Relaxed structures from a DFT study of Sc in place of Ga paired with Sc in place of Ga at the 180° domain wall on (21-30) in wurtzite GaN

They can include metastable forms and reference structures, such as a clean host or a free molecule. Learned potentials proposed many of the starting structures, and made any amorphous part.

The defect with the wall at one place (Ga106N108Sc2), relaxed in r2SCAN+rVV10:
216
Lattice="10.3488 0 0 0 8.4054 0 -0.0001 2.9988 28.1843" pbc="T T T"
N 2.779 0.241 0.399
N 7.951 0.246 0.402
Ga 4.754 0.259 0.406
Ga 9.926 0.26 0.415
N 0.195 2.025 0.767
Ga 2.171 2.009 0.757
N 5.362 2.029 0.752
Ga 7.338 2.014 0.757
N 2.773 5.657 1.448
Ga 4.752 5.662 1.459
N 7.946 5.659 1.452
Ga 9.925 5.664 1.466
Ga 2.144 7.441 1.755
Ga 7.317 7.444 1.757
N 0.206 7.451 1.772
N 5.379 7.451 1.766
Ga 4.73 2.649 2.457
Ga 9.904 2.649 2.464
N 2.79 2.651 2.465
N 7.962 2.652 2.465
N 0.202 4.441 2.81
Ga 2.144 4.447 2.798
N 5.376 4.441 2.807
Ga 7.318 4.448 2.8
N 2.783 8.052 3.493
Ga 4.729 8.055 3.5
N 7.957 8.053 3.494
Ga 9.904 8.056 3.503
N 0.197 1.446 3.847
Ga 2.144 1.443 3.844
N 5.371 1.447 3.843
Ga 7.318 1.444 3.845
N 2.784 5.047 4.533
Ga 4.73 5.047 4.538
N 7.958 5.048 4.534
Ga 9.905 5.047 4.539
N 0.197 6.846 4.876
Ga 2.146 6.848 4.874
N 5.371 6.847 4.876
Ga 7.32 6.848 4.875
N 2.785 2.047 5.574
Ga 4.734 2.046 5.575
N 7.958 2.047 5.575
Ga 9.908 2.046 5.576
N 0.197 3.846 5.916
Ga 2.143 3.847 5.911
N 5.371 3.847 5.917
Ga 7.317 3.848 5.912
N 2.784 7.446 6.607
Ga 4.732 7.45 6.606
N 7.958 7.447 6.607
Ga 9.906 7.45 6.605
Ga 2.143 0.838 6.948
Ga 7.317 0.839 6.949
N 0.197 0.841 6.953
N 5.371 0.841 6.956
Ga 9.906 4.447 7.65
N 2.79 4.452 7.642
N 7.964 4.453 7.643
Ga 4.732 4.447 7.652
N 0.202 6.241 7.984
Ga 2.143 6.243 7.993
N 5.376 6.242 7.988
Ga 7.317 6.245 7.994
N 2.795 1.443 8.68
N 7.967 1.444 8.681
Ga 4.732 1.452 8.693
Ga 9.905 1.452 8.687
N 0.188 3.235 8.997
Ga 2.167 3.231 8.989
N 5.36 3.237 9.002
Ga 7.339 3.233 8.99
N 2.779 6.86 9.698
Ga 4.754 6.88 9.697
N 7.951 6.865 9.698
Ga 9.926 6.881 9.69
N 0.197 8.647 10.031
Ga 2.171 8.632 10.035
N 5.363 8.649 10.048
Ga 7.338 8.635 10.039
N 2.231 3.843 10.831
N 7.404 3.846 10.832
Ga 0.256 3.86 10.833
Ga 5.43 3.86 10.84
Ga 2.844 5.612 11.183
N 4.819 5.631 11.184
Ga 8.018 5.614 11.182
N 9.993 5.629 11.171
Ga 0.257 9.264 11.864
N 2.237 9.257 11.874
Ga 5.43 9.262 11.889
N 7.407 9.26 11.875
Ga 2.866 2.636 12.186
N 4.804 2.646 12.2
Ga 8.038 2.637 12.185
N 9.977 2.641 12.186
Ga 0.278 6.247 12.873
Ga 5.454 6.25 12.889
N 2.22 6.251 12.892
N 7.396 6.252 12.893
Ga 2.865 8.047 13.226
N 4.806 8.042 13.239
N 9.98 8.044 13.198
Ga 8.038 8.05 13.222
Ga 0.281 3.239 13.918
N 2.227 3.244 13.926
Ga 5.453 3.249 13.934
N 7.4 3.245 13.924
N 9.986 5.029 14.246
Ga 2.865 5.043 14.274
N 4.812 5.048 14.276
Ga 8.039 5.041 14.273
Ga 0.279 8.65 14.918
N 2.229 8.647 14.965
Ga 5.452 8.655 14.966
N 7.392 8.657 14.953
Ga 2.861 2.045 15.314
N 4.81 2.047 15.317
Ga 8.037 2.046 15.31
N 9.99 2.04 15.307
Ga 0.277 5.636 15.966
N 2.229 5.649 16.006
Ga 5.451 5.642 16.01
N 7.393 5.638 16.005
N 9.948 7.416 16.216
Ga 2.889 7.448 16.349
Ga 8.018 7.443 16.321
N 4.835 7.449 16.354
Ga 0.277 2.671 17.038
Ga 5.451 2.652 17.048
N 7.395 2.653 17.04
N 2.229 2.644 17.053
Ga 2.862 4.449 17.398
N 4.809 4.449 17.401
Ga 8.042 4.449 17.394
N 9.992 4.461 17.373
Sc 0.241 8.06 18.05
N 2.313 8.047 18.096
Ga 5.464 8.056 18.092
N 7.428 8.059 18.084
Ga 2.886 9.86 18.448
N 4.834 9.861 18.447
Ga 8.021 9.886 18.45
N 9.955 9.972 18.47
Ga 0.277 5.018 19.124
N 2.233 5.049 19.137
Ga 5.453 5.034 19.137
N 7.393 5.025 19.133
Ga 2.913 6.845 19.487
N 4.862 6.846 19.489
Ga 8.002 6.827 19.483
N 9.926 6.764 19.465
Ga 0.277 10.5 20.202
N 2.233 10.452 20.186
Ga 5.451 10.46 20.188
N 7.39 10.462 20.189
Ga 2.862 3.852 20.535
N 4.808 3.852 20.535
Ga 8.045 3.852 20.536
N 9.994 3.878 20.555
N 2.313 7.443 21.227
Ga 5.464 7.449 21.237
N 7.429 7.449 21.242
Sc 0.24 7.434 21.269
Ga 2.887 9.256 21.577
N 4.835 9.257 21.58
Ga 8.022 9.28 21.586
N 9.955 9.361 21.605
Ga 0.275 4.423 22.308
N 2.228 4.444 22.274
Ga 5.451 4.437 22.271
N 7.395 4.432 22.271
Ga 2.889 6.241 22.629
N 4.836 6.243 22.627
Ga 8.019 6.226 22.653
N 9.948 6.168 22.744
N 2.229 9.846 23.314
Ga 0.276 9.863 23.344
Ga 5.45 9.85 23.325
N 7.394 9.85 23.331
Ga 2.867 3.244 23.66
N 4.812 3.247 23.663
Ga 8.042 3.244 23.665
N 9.987 3.24 23.698
Ga 0.277 6.83 24.41
N 2.229 6.84 24.36
Ga 5.45 6.848 24.364
N 7.392 6.845 24.375
Ga 2.865 8.641 24.698
N 4.81 8.646 24.705
Ga 8.042 8.641 24.703
N 9.991 8.639 24.716
Ga 0.278 3.848 25.423
N 2.221 3.85 25.393
Ga 5.452 3.846 25.4
N 7.394 3.853 25.395
N 4.807 5.639 25.744
Ga 2.868 5.64 25.753
Ga 8.041 5.642 25.759
N 9.981 5.634 25.788
N 2.217 9.245 26.433
N 7.392 9.247 26.437
Ga 5.453 9.255 26.445
Ga 0.278 9.254 26.455
Ga 2.846 11.034 26.741
Ga 8.018 11.037 26.745
N 4.824 11.04 26.751
N 9.998 11.037 26.765
Ga 0.257 6.28 27.479
N 2.234 6.26 27.458
Ga 5.429 6.28 27.453
N 7.403 6.264 27.46
Ga 2.844 8.032 27.794
N 4.818 8.05 27.801
Ga 8.017 8.034 27.798
N 9.993 8.05 27.811

The defect with the wall at one place (Ga106N108Sc2), relaxed in r2SCAN+rVV10:
216
Lattice="10.3488 0 0 0 8.4054 0 -0.0001 2.9988 28.1843" pbc="T T T"
N 2.785 0.244 0.383
N 7.958 0.242 0.382
Ga 4.759 0.259 0.391
Ga 9.934 0.258 0.383
N 0.196 2.027 0.722
Ga 2.172 2.012 0.733
N 5.37 2.029 0.734
Ga 7.345 2.01 0.734
N 2.783 5.658 1.426
Ga 4.76 5.661 1.44
N 7.952 5.655 1.425
Ga 9.933 5.662 1.415
N 0.213 7.445 1.737
Ga 2.151 7.441 1.736
Ga 7.323 7.439 1.736
N 5.386 7.45 1.751
Ga 4.735 2.648 2.439
N 7.97 2.649 2.443
Ga 9.911 2.645 2.424
N 2.793 2.651 2.443
N 0.21 4.442 2.749
Ga 2.151 4.448 2.773
N 5.384 4.44 2.789
Ga 7.325 4.446 2.777
N 2.79 8.049 3.475
N 7.963 8.047 3.476
Ga 9.909 8.043 3.469
Ga 4.736 8.053 3.485
N 0.203 1.427 3.797
Ga 2.15 1.44 3.823
N 5.377 1.446 3.827
Ga 7.324 1.441 3.825
N 7.96 5.045 4.516
Ga 9.91 5.048 4.469
N 2.797 5.056 4.504
Ga 4.738 5.053 4.517
N 0.199 6.844 4.858
Ga 2.152 6.85 4.861
Ga 7.328 6.849 4.865
N 5.38 6.851 4.867
Ga 9.913 2.034 5.517
N 2.796 2.036 5.556
Ga 4.739 2.04 5.56
N 7.96 2.047 5.557
N 0.241 3.814 5.766
Ga 2.171 3.841 5.872
N 5.354 3.848 5.904
Ga 7.301 3.846 5.9
N 7.961 7.448 6.604
N 2.794 7.457 6.591
Ga 4.738 7.455 6.599
Ga 9.912 7.474 6.589
Ga 2.147 0.848 6.945
Ga 7.327 0.847 6.949
N 0.197 0.859 6.924
N 5.38 0.848 6.952
N 7.876 4.446 7.647
N 2.761 4.457 7.635
Ga 4.726 4.454 7.642
Sc 9.948 4.459 7.6
Ga 2.168 6.284 8.001
N 5.355 6.259 7.998
Ga 7.303 6.258 7.998
N 0.234 6.37 8.021
N 2.796 1.423 8.684
Ga 4.736 1.432 8.688
N 7.957 1.447 8.688
Ga 9.912 1.417 8.675
N 0.263 3.163 9.016
Ga 2.187 3.225 9.034
N 5.327 3.244 9.04
Ga 7.276 3.243 9.038
N 2.799 6.86 9.74
Ga 4.738 6.858 9.739
N 7.956 6.85 9.736
Ga 9.912 6.898 9.753
N 0.195 8.682 10.105
Ga 2.144 8.655 10.087
N 5.381 8.655 10.086
Ga 7.327 8.655 10.086
N 2.761 3.847 10.793
Ga 4.726 3.848 10.788
N 7.875 3.842 10.779
Sc 9.948 3.832 10.82
Ga 2.168 5.678 11.137
N 5.355 5.655 11.131
Ga 7.302 5.655 11.129
N 0.234 5.758 11.156
N 2.794 9.235 11.823
Ga 4.738 9.241 11.822
N 7.961 9.248 11.826
Ga 9.915 9.227 11.859
Ga 2.17 2.624 12.204
N 5.353 2.641 12.178
Ga 7.3 2.639 12.18
N 0.241 2.566 12.294
N 2.795 6.248 12.882
Ga 4.739 6.249 12.876
N 7.96 6.245 12.866
Ga 9.913 6.261 12.895
N 0.202 8.043 13.249
Ga 2.147 8.047 13.216
Ga 7.322 8.048 13.211
N 5.377 8.05 13.214
N 2.797 3.244 13.926
Ga 4.738 3.247 13.916
N 7.96 3.238 13.911
Ga 9.912 3.228 13.961
Ga 7.324 5.039 14.25
N 0.198 5.037 14.267
Ga 2.147 5.04 14.254
N 5.378 5.044 14.257
N 2.794 8.656 14.946
N 7.968 8.653 14.944
Ga 4.737 8.649 14.951
Ga 9.911 8.651 14.974
N 0.208 2.032 15.339
Ga 2.148 2.041 15.31
N 5.382 2.038 15.295
Ga 7.321 2.038 15.304
N 2.797 5.646 15.988
N 7.972 5.643 15.985
Ga 4.736 5.653 15.996
Ga 9.911 5.653 16.006
N 0.191 7.435 16.316
Ga 2.17 7.435 16.296
N 5.365 7.438 16.302
Ga 7.343 7.432 16.292
N 2.786 2.663 17.011
Ga 4.76 2.678 17.004
N 7.955 2.658 17.009
Ga 9.932 2.679 17.03
Ga 2.172 4.432 17.349
Ga 7.344 4.43 17.346
N 0.196 4.449 17.362
N 5.371 4.448 17.352
N 2.238 8.048 18.138
N 7.41 8.043 18.134
Ga 5.435 8.061 18.142
Ga 0.263 8.062 18.15
Ga 2.851 9.816 18.492
N 4.827 9.832 18.488
Ga 8.019 9.811 18.493
N 9.994 9.828 18.502
Ga 0.264 5.061 19.201
N 2.243 5.056 19.187
Ga 5.437 5.059 19.195
N 7.416 5.054 19.184
Ga 2.872 6.841 19.492
N 4.81 6.848 19.502
Ga 8.045 6.838 19.491
N 9.983 6.848 19.507
Ga 0.285 10.451 20.199
N 2.227 10.454 20.2
Ga 5.459 10.451 20.193
N 7.399 10.453 20.2
Ga 2.871 3.845 20.535
N 4.813 3.838 20.542
Ga 8.045 3.844 20.533
N 9.987 3.838 20.545
N 7.406 7.449 21.228
Ga 0.285 7.453 21.238
N 2.231 7.45 21.23
Ga 5.46 7.452 21.235
Ga 2.871 9.246 21.58
N 4.818 9.249 21.579
Ga 8.044 9.245 21.58
N 9.992 9.249 21.582
Ga 0.284 4.444 22.274
N 2.231 4.445 22.27
Ga 5.459 4.444 22.273
N 7.405 4.444 22.268
Ga 2.869 6.246 22.61
N 4.818 6.244 22.611
Ga 8.043 6.245 22.61
N 9.992 6.243 22.611
Ga 0.281 9.848 23.311
N 2.231 9.85 23.31
Ga 5.455 9.848 23.311
N 7.404 9.849 23.309
Ga 2.872 3.245 23.648
Ga 8.046 3.244 23.647
N 4.818 3.244 23.652
N 9.992 3.243 23.651
Ga 0.283 6.847 24.34
N 2.231 6.844 24.342
Ga 5.457 6.847 24.342
N 7.405 6.843 24.342
Ga 2.872 8.641 24.684
N 4.818 8.644 24.691
Ga 8.046 8.641 24.683
N 9.992 8.643 24.688
Ga 0.283 3.844 25.385
Ga 5.457 3.844 25.387
N 7.399 3.849 25.377
N 2.225 3.85 25.378
Ga 2.872 5.642 25.729
N 4.813 5.639 25.723
Ga 8.046 5.641 25.728
N 9.987 5.638 25.719
N 2.222 9.247 26.417
N 7.394 9.246 26.415
Ga 0.283 9.254 26.422
Ga 5.457 9.254 26.428
Ga 2.85 11.035 26.725
N 4.829 11.039 26.737
Ga 8.023 11.034 26.724
N 10.001 11.037 26.732
Ga 0.263 6.278 27.425
N 2.238 6.262 27.433
Ga 5.435 6.277 27.432
N 7.41 6.258 27.433
Ga 2.85 8.032 27.774
N 4.826 8.046 27.783
Ga 8.018 8.029 27.77
N 9.992 8.044 27.766

The defect with the wall at one place (Ga106N108Sc2), relaxed in r2SCAN+rVV10:
216
Lattice="10.3488 0 0 0 8.4054 0 -0.0001 2.9988 28.1843" pbc="T T T"
N 2.779 0.244 0.391
N 7.952 0.245 0.391
Ga 4.753 0.26 0.397
Ga 9.926 0.26 0.398
N 0.19 2.029 0.741
Ga 2.166 2.011 0.743
N 5.364 2.03 0.741
Ga 7.339 2.012 0.743
N 2.773 5.657 1.438
Ga 4.752 5.661 1.449
N 7.947 5.658 1.439
Ga 9.926 5.661 1.448
Ga 2.144 7.442 1.743
Ga 7.317 7.442 1.743
N 0.206 7.45 1.752
N 5.379 7.45 1.756
Ga 4.729 2.649 2.445
Ga 9.903 2.648 2.443
N 2.788 2.65 2.451
N 7.962 2.651 2.451
N 0.202 4.439 2.793
Ga 2.144 4.446 2.786
N 5.376 4.44 2.797
Ga 7.318 4.446 2.787
N 2.783 8.052 3.481
Ga 4.729 8.055 3.488
N 7.957 8.053 3.479
Ga 9.903 8.056 3.481
N 0.196 1.446 3.829
Ga 2.144 1.442 3.832
N 5.37 1.447 3.833
Ga 7.318 1.444 3.832
N 2.784 5.045 4.521
Ga 4.73 5.045 4.527
N 7.957 5.047 4.522
Ga 9.904 5.044 4.521
N 0.198 6.844 4.849
Ga 2.147 6.846 4.861
N 5.37 6.847 4.863
Ga 7.319 6.848 4.858
N 2.784 2.045 5.564
Ga 4.733 2.045 5.566
N 7.958 2.047 5.563
Ga 9.908 2.044 5.561
N 0.196 3.844 5.899
Ga 2.142 3.845 5.9
N 5.372 3.846 5.907
Ga 7.318 3.847 5.902
N 2.783 7.444 6.594
N 7.957 7.448 6.588
Ga 9.905 7.449 6.572
Ga 4.729 7.451 6.593
N 0.195 0.835 6.937
Ga 2.141 0.835 6.939
N 5.37 0.841 6.948
Ga 7.316 0.839 6.939
Ga 4.731 4.447 7.642
Ga 9.908 4.442 7.635
N 2.79 4.451 7.63
N 7.964 4.455 7.635
N 0.204 6.242 7.943
Ga 2.145 6.243 7.983
N 5.371 6.244 7.974
Ga 7.309 6.248 7.972
N 2.792 1.433 8.674
N 7.967 1.446 8.672
Ga 9.907 1.44 8.676
Ga 4.729 1.45 8.686
N 0.201 3.216 8.964
Ga 2.177 3.225 8.976
N 5.356 3.237 8.995
Ga 7.337 3.234 8.982
Ga 9.902 6.886 9.628
N 2.784 6.856 9.692
Ga 4.761 6.884 9.687
N 7.927 6.883 9.674
N 0.19 8.64 10.04
Ga 2.168 8.625 10.039
Ga 7.329 8.648 10.036
N 5.356 8.657 10.05
Ga 0.254 3.841 10.791
N 2.236 3.84 10.822
N 7.396 3.839 10.829
Ga 5.429 3.855 10.838
N 9.963 5.594 11.036
Ga 7.999 5.615 11.145
Ga 2.874 5.604 11.177
N 4.848 5.636 11.174
Ga 0.253 9.286 11.879
N 2.236 9.253 11.881
Ga 5.427 9.27 11.893
N 7.401 9.27 11.874
Ga 2.86 2.637 12.189
Ga 8.041 2.644 12.188
N 4.797 2.651 12.206
N 9.981 2.661 12.177
Sc 0.243 6.263 12.843
N 2.309 6.246 12.899
Ga 5.467 6.258 12.888
N 7.424 6.264 12.886
Ga 2.884 8.056 13.245
Ga 8.019 8.086 13.249
N 4.826 8.054 13.255
N 9.947 8.167 13.28
Ga 0.279 3.223 13.93
N 2.232 3.247 13.936
Ga 5.453 3.239 13.944
N 7.392 3.227 13.934
Ga 2.912 5.04 14.29
N 4.861 5.049 14.29
Ga 8.002 5.026 14.284
N 9.925 4.967 14.263
N 2.231 8.649 14.987
Ga 0.278 8.7 15.008
Ga 5.45 8.659 14.995
N 7.387 8.661 14.991
Ga 2.858 2.05 15.334
N 4.805 2.051 15.336
Ga 8.042 2.052 15.336
N 9.992 2.078 15.355
N 2.311 5.642 16.028
Ga 5.463 5.649 16.038
N 7.428 5.649 16.043
Sc 0.238 5.634 16.068
Ga 2.885 7.455 16.379
N 4.832 7.455 16.382
Ga 8.02 7.481 16.388
N 9.953 7.56 16.407
Ga 0.273 2.624 17.11
N 2.227 2.643 17.077
Ga 5.45 2.637 17.074
N 7.394 2.631 17.074
Ga 2.887 4.44 17.43
N 4.834 4.443 17.428
Ga 8.017 4.425 17.453
N 9.946 4.369 17.543
N 2.228 8.046 18.115
Ga 5.449 8.05 18.124
N 7.393 8.049 18.131
Ga 0.276 8.063 18.143
Ga 2.863 9.848 18.466
Ga 8.038 9.848 18.471
N 9.985 9.844 18.5
N 4.81 9.85 18.465
Ga 0.276 5.029 19.211
N 2.228 5.042 19.161
Ga 5.449 5.047 19.167
N 7.391 5.047 19.176
Ga 2.861 6.846 19.505
N 4.808 6.847 19.506
Ga 8.038 6.846 19.509
N 9.989 6.84 19.515
N 2.225 10.449 20.2
Ga 5.45 10.45 20.198
Ga 0.275 10.452 20.22
N 7.398 10.451 20.202
Ga 2.865 3.843 20.549
N 4.811 3.843 20.548
Ga 8.038 3.844 20.555
N 9.985 3.838 20.589
Ga 0.275 7.447 21.247
N 2.224 7.447 21.238
Ga 5.45 7.447 21.237
N 7.399 7.448 21.24
Ga 2.864 9.247 21.584
N 4.812 9.248 21.583
Ga 8.037 9.248 21.586
N 9.985 9.245 21.596
Ga 0.278 4.445 22.303
N 2.226 4.446 22.28
Ga 5.45 4.445 22.279
N 7.397 4.446 22.283
Ga 2.864 6.246 22.622
N 4.812 6.246 22.621
Ga 8.037 6.246 22.625
N 9.986 6.246 22.63
Ga 0.275 9.847 23.326
N 2.225 9.849 23.317
Ga 5.449 9.848 23.317
N 7.399 9.849 23.318
Ga 2.867 3.243 23.658
N 4.812 3.244 23.66
Ga 8.039 3.244 23.66
N 9.986 3.241 23.675
Ga 0.277 6.849 24.357
N 2.225 6.845 24.353
Ga 5.451 6.848 24.351
N 7.399 6.845 24.355
Ga 2.867 8.642 24.694
N 4.813 8.645 24.7
Ga 8.04 8.642 24.695
N 9.986 8.645 24.706
Ga 0.278 3.844 25.404
Ga 5.451 3.845 25.395
N 2.22 3.85 25.388
N 7.393 3.851 25.389
Ga 2.867 5.642 25.74
N 4.808 5.64 25.732
Ga 8.041 5.642 25.741
N 9.982 5.64 25.736
N 2.216 9.246 26.427
N 7.39 9.246 26.428
Ga 0.278 9.255 26.442
Ga 5.452 9.255 26.438
Ga 2.844 11.035 26.734
N 4.823 11.039 26.744
Ga 8.018 11.035 26.735
N 9.997 11.038 26.749
Ga 0.256 6.279 27.443
N 2.232 6.261 27.444
Ga 5.43 6.279 27.441
N 7.405 6.262 27.444
Ga 2.843 8.031 27.785
N 4.818 8.047 27.792
Ga 8.017 8.031 27.786
N 9.991 8.047 27.793

The defect with the wall at one place (Ga106N108Sc2), relaxed in r2SCAN+rVV10:
216
Lattice="10.3488 0 0 0 8.4054 0 -0.0001 2.9988 28.1843" pbc="T T T"
N 2.779 0.244 0.391
N 7.952 0.244 0.392
Ga 4.753 0.26 0.398
Ga 9.927 0.26 0.397
N 0.191 2.029 0.739
Ga 2.166 2.012 0.742
N 5.364 2.03 0.741
Ga 7.339 2.012 0.743
N 2.774 5.657 1.439
N 7.947 5.657 1.439
Ga 9.927 5.661 1.448
Ga 4.753 5.661 1.45
Ga 2.145 7.442 1.743
Ga 7.317 7.442 1.744
N 0.207 7.449 1.75
N 5.38 7.45 1.757
Ga 4.73 2.649 2.445
Ga 9.904 2.649 2.441
N 2.789 2.651 2.45
N 7.963 2.651 2.45
N 0.203 4.439 2.792
Ga 2.145 4.446 2.788
N 5.377 4.44 2.799
Ga 7.319 4.446 2.788
N 2.785 8.052 3.481
Ga 4.73 8.055 3.49
N 7.958 8.052 3.481
Ga 9.904 8.055 3.479
N 0.198 1.446 3.824
Ga 2.145 1.443 3.83
N 5.372 1.447 3.831
Ga 7.319 1.443 3.83
N 2.785 5.046 4.523
Ga 4.731 5.046 4.529
N 7.959 5.046 4.523
Ga 9.906 5.045 4.519
N 0.2 6.846 4.846
Ga 2.149 6.848 4.861
N 5.372 6.847 4.867
Ga 7.32 6.848 4.861
N 2.786 2.046 5.559
Ga 4.734 2.045 5.562
N 7.96 2.047 5.559
Ga 9.908 2.044 5.553
N 0.199 3.842 5.894
Ga 2.147 3.845 5.905
N 5.373 3.845 5.91
Ga 7.321 3.846 5.905
N 2.788 7.449 6.595
Ga 4.736 7.449 6.602
N 7.958 7.449 6.593
Ga 9.908 7.449 6.57
N 0.199 0.837 6.929
Ga 2.146 0.842 6.937
N 5.372 0.845 6.947
Ga 7.318 0.843 6.938
N 2.786 4.443 7.638
Ga 4.733 4.447 7.64
N 7.961 4.444 7.637
Ga 9.91 4.444 7.621
N 0.202 6.247 7.935
Ga 2.147 6.243 7.972
N 5.372 6.245 7.987
Ga 7.317 6.243 7.971
N 2.792 1.446 8.67
Ga 4.734 1.444 8.683
N 7.964 1.449 8.67
Ga 9.908 1.431 8.663
N 0.206 3.217 8.984
Ga 2.146 3.238 9.023
N 5.376 3.242 9.025
Ga 7.316 3.241 9.022
N 2.801 6.847 9.707
Ga 4.739 6.856 9.729
N 7.969 6.853 9.702
Ga 9.908 6.86 9.657
N 0.191 8.637 10.026
Ga 2.172 8.634 10.023
N 5.36 8.643 10.039
Ga 7.34 8.64 10.025
N 2.784 3.855 10.731
Ga 4.76 3.881 10.739
N 7.951 3.862 10.726
Ga 9.925 3.859 10.68
N 0.21 5.616 10.935
Ga 2.174 5.627 11.06
Ga 7.354 5.638 11.068
N 5.382 5.653 11.092
N 2.236 9.247 11.868
Ga 0.258 9.294 11.862
Ga 5.428 9.271 11.879
N 7.398 9.263 11.865
Ga 2.846 2.613 12.226
N 4.817 2.634 12.228
Ga 8.025 2.622 12.222
N 10.002 2.652 12.195
N 2.272 6.246 12.903
Sc 0.161 6.263 12.867
Ga 5.452 6.268 12.933
N 7.466 6.27 12.916
Ga 2.869 8.041 13.232
N 4.815 8.056 13.25
Ga 8.025 8.093 13.25
N 9.95 8.188 13.276
Ga 0.279 3.215 13.929
N 2.227 3.248 13.941
Ga 5.451 3.239 13.938
N 7.385 3.23 13.94
N 9.922 4.945 14.287
Ga 2.895 5.047 14.272
N 4.846 5.046 14.29
Ga 8.005 5.022 14.294
N 2.233 8.65 14.982
Ga 0.28 8.701 15.008
Ga 5.445 8.664 14.993
N 7.383 8.665 14.991
Ga 2.86 2.048 15.339
N 4.805 2.055 15.339
Ga 8.043 2.05 15.344
N 9.991 2.076 15.362
N 2.314 5.64 16.026
Ga 5.456 5.648 16.042
N 7.42 5.647 16.048
Sc 0.244 5.63 16.077
Ga 2.882 7.455 16.375
N 4.83 7.457 16.38
Ga 8.016 7.479 16.386
N 9.95 7.557 16.403
Ga 0.271 2.623 17.113
N 2.225 2.643 17.078
Ga 5.448 2.637 17.075
N 7.392 2.632 17.077
Ga 2.886 4.44 17.428
N 4.832 4.442 17.43
Ga 8.015 4.426 17.457
N 9.944 4.367 17.549
N 2.225 8.045 18.112
Ga 5.447 8.05 18.123
N 7.391 8.049 18.13
Ga 0.273 8.062 18.141
Ga 2.861 9.847 18.467
N 4.808 9.849 18.466
Ga 8.037 9.847 18.473
N 9.984 9.842 18.502
Ga 0.274 5.028 19.215
N 2.226 5.042 19.161
Ga 5.447 5.046 19.169
N 7.388 5.047 19.18
Ga 2.859 6.846 19.504
N 4.806 6.847 19.505
Ga 8.036 6.846 19.509
N 9.987 6.84 19.515
N 2.223 10.448 20.201
Ga 5.448 10.449 20.2
Ga 0.274 10.451 20.222
N 7.396 10.45 20.203
Ga 2.863 3.842 20.549
N 4.809 3.842 20.549
Ga 8.036 3.843 20.557
N 9.983 3.837 20.592
Ga 0.274 7.447 21.247
N 2.223 7.447 21.237
Ga 5.449 7.447 21.237
N 7.397 7.448 21.24
Ga 2.862 9.246 21.585
N 4.811 9.247 21.584
Ga 8.036 9.247 21.587
N 9.984 9.244 21.597
Ga 0.277 4.444 22.305
N 2.225 4.446 22.28
Ga 5.448 4.444 22.28
N 7.395 4.446 22.285
Ga 2.863 6.246 22.622
N 4.811 6.245 22.621
Ga 8.036 6.246 22.625
N 9.985 6.245 22.63
Ga 0.274 9.847 23.327
N 2.224 9.848 23.318
Ga 5.448 9.848 23.318
N 7.397 9.849 23.319
Ga 2.866 3.243 23.658
N 4.811 3.243 23.661
Ga 8.038 3.243 23.661
N 9.985 3.24 23.676
Ga 0.276 6.849 24.357
N 2.224 6.844 24.353
Ga 5.451 6.848 24.351
N 7.398 6.845 24.355
Ga 2.866 8.642 24.695
N 4.812 8.645 24.701
Ga 8.04 8.642 24.696
N 9.986 8.644 24.707
Ga 0.277 3.844 25.404
Ga 5.451 3.844 25.396
N 2.219 3.85 25.388
N 7.392 3.851 25.39
Ga 2.866 5.642 25.739
N 4.807 5.64 25.732
Ga 8.04 5.642 25.74
N 9.981 5.639 25.736
N 2.216 9.246 26.428
N 7.389 9.246 26.428
Ga 0.278 9.254 26.442
Ga 5.452 9.254 26.439
Ga 2.844 11.035 26.735
N 4.823 11.039 26.745
Ga 8.017 11.035 26.736
N 9.996 11.037 26.748
Ga 0.256 6.279 27.442
N 2.232 6.262 27.443
Ga 5.43 6.279 27.441
N 7.405 6.262 27.444
Ga 2.844 8.031 27.786
N 4.818 8.047 27.793
Ga 8.017 8.031 27.786
N 9.991 8.046 27.793
